Relaxed crystal structures

RbAuS3 (C2/c), relaxed in r2SCANh:
{"group": "C2/c", "cell": {"a": 6.332, "b": 12.829, "c": 7.331, "beta": 106.29}, "sites": [["Rb", "4e", 0, 0.1451, 0.25], ["Au", "4e", 0, 0.4194, 0.25], ["S", "4e", 0, 0.8143, 0.25], ["S", "8f", 0.2556, 0.4104, 0.083]]}

BiInS3 (Pnma), relaxed in r2SCAN+rVV10:
{"group": "Pnma", "cell": {"a": 9.333, "b": 3.903, "c": 13.11}, "sites": [["In", "4c", 0.1571, 0.25, 0.0428], ["Bi", "4c", 0.4834, 0.75, 0.155], ["S", "4c", 0.0035, 0.75, 0.1153], ["S", "4c", 0.3395, 0.75, 0.9776], ["S", "4c", 0.3053, 0.25, 0.2095]]}
